Relaxed structures from a DFT study of anatase TiO2 with 2 Al for Ti and 1 Mo for Ti in 8 formula units; lowest arrangement found, stress-free

They can include metastable forms, forms that only their symmetry keeps from distorting, and reference structures, such as a clean host or a free molecule. Many lattices were held, and may come from another functional. Learned potentials proposed many of the starting structures, and made any amorphous part.

A crystal, started in the anatase structure (Al2MoTi5O16), loosely relaxed in PBEsol with the lattice free:
{"group": "P222", "cell": {"a": 5.292, "b": 5.296, "c": 9.495}, "sites": [["Al", "1b", 0.5, 0, 0], ["Al", "1h", 0.5, 0.5, 0.5], ["Mo", "1c", 0, 0.5, 0], ["O", "2q", 0, 0, 0.292], ["O", "2r", 0.5, 0, 0.199], ["O", "2s", 0, 0.5, 0.2041], ["O", "2t", 0.5, 0.5, 0.2956], ["O", "4u", 0.2485, 0.2525, 0.9634], ["O", "4u", 0.2538, 0.2507, 0.5409], ["Ti", "1d", 0, 0, 0.5], ["Ti", "4u", 0.2605, 0.2447, 0.7419]]}

A crystal, started in the anatase structure (Al2MoTi5O16), relaxed in PBEsol with the lattice free:
{"group": "Cm", "cell": {"a": 7.5, "b": 7.478, "c": 9.487, "beta": 90.15}, "sites": [["Al", "2a", 0.2543, 0.5, 0.7451], ["Al", "2a", 0.4939, 0.5, 0.4998], ["Mo", "2a", 0.2507, 0, 0.7429], ["O", "2a", 0.0036, 0, 0.7078], ["O", "2a", 0.0051, 0.5, 0.294], ["O", "2a", 0.2456, 0, 0.9511], ["O", "2a", 0.2486, 0, 0.5434], ["O", "2a", 0.2501, 0.5, 0.946], ["O", "2a", 0.2525, 0.5, 0.5474], ["O", "2a", 0.4995, 0.5, 0.2974], ["O", "2a", 0.4999, 0, 0.713], ["O", "4b", 0.2499, 0.25, 0.2065], ["O", "4b", 0.253, 0.2482, 0.7855], ["O", "4b", 0.4983, 0.2525, 0.4612], ["O", "4b", 0.4991, 0.2495, 0.041], ["Ti", "2a", 0.0157, 0.5, 0.4969], ["Ti", "4b", 0.2486, 0.2565, 0.002], ["Ti", "4b", 0.4994, 0.2536, 0.2563]]}

A crystal, started in the anatase structure (Al2MoTi5O16), relaxed in r2SCAN+rVV10 with the lattice free:
{"group": "Cm", "cell": {"a": 7.501, "b": 7.476, "c": 9.442, "beta": 90.09}, "sites": [["Al", "2a", 0.2539, 0.5, 0.745], ["Al", "2a", 0.4936, 0.5, 0.5], ["Mo", "2a", 0.2497, 0, 0.7418], ["O", "2a", 0.0003, 0.5, 0.7136], ["O", "2a", 0.0028, 0, 0.7087], ["O", "2a", 0.0053, 0.5, 0.2939], ["O", "2a", 0.2461, 0, 0.9515], ["O", "2a", 0.2477, 0, 0.5423], ["O", "2a", 0.2503, 0.5, 0.9457], ["O", "2a", 0.2537, 0.5, 0.5471], ["O", "2a", 0.4983, 0.5, 0.2978], ["O", "4b", 0.2498, 0.2495, 0.2072], ["O", "4b", 0.2526, 0.2485, 0.7839], ["O", "4b", 0.499, 0.253, 0.4627], ["O", "4b", 0.4992, 0.2497, 0.0403], ["Ti", "2a", 0.017, 0.5, 0.4977], ["Ti", "4b", 0.2489, 0.2564, 0.0016], ["Ti", "4b", 0.4991, 0.2537, 0.2567]]}

A crystal, started in the anatase structure (Al2MoTi5O16), relaxed in LDA with the lattice free:
{"group": "Cm", "cell": {"a": 7.445, "b": 7.423, "c": 9.399, "beta": 90.14}, "sites": [["Al", "2a", 0.2542, 0.5, 0.7449], ["Al", "2a", 0.4941, 0.5, 0.4997], ["Mo", "2a", 0.2507, 0, 0.7428], ["O", "2a", 0.0007, 0.5, 0.7133], ["O", "2a", 0.003, 0, 0.7084], ["O", "2a", 0.0049, 0.5, 0.2935], ["O", "2a", 0.2456, 0, 0.9516], ["O", "2a", 0.2485, 0, 0.5426], ["O", "2a", 0.2499, 0.5, 0.9466], ["O", "2a", 0.2529, 0.5, 0.5467], ["O", "2a", 0.4999, 0.5, 0.2969], ["O", "4b", 0.2498, 0.2502, 0.207], ["O", "4b", 0.2532, 0.2489, 0.7852], ["O", "4b", 0.4981, 0.2526, 0.4619], ["O", "4b", 0.4991, 0.2496, 0.0408], ["Ti", "2a", 0.0156, 0.5, 0.4969], ["Ti", "4b", 0.2486, 0.2565, 0.002], ["Ti", "4b", 0.4994, 0.2535, 0.2561]]}
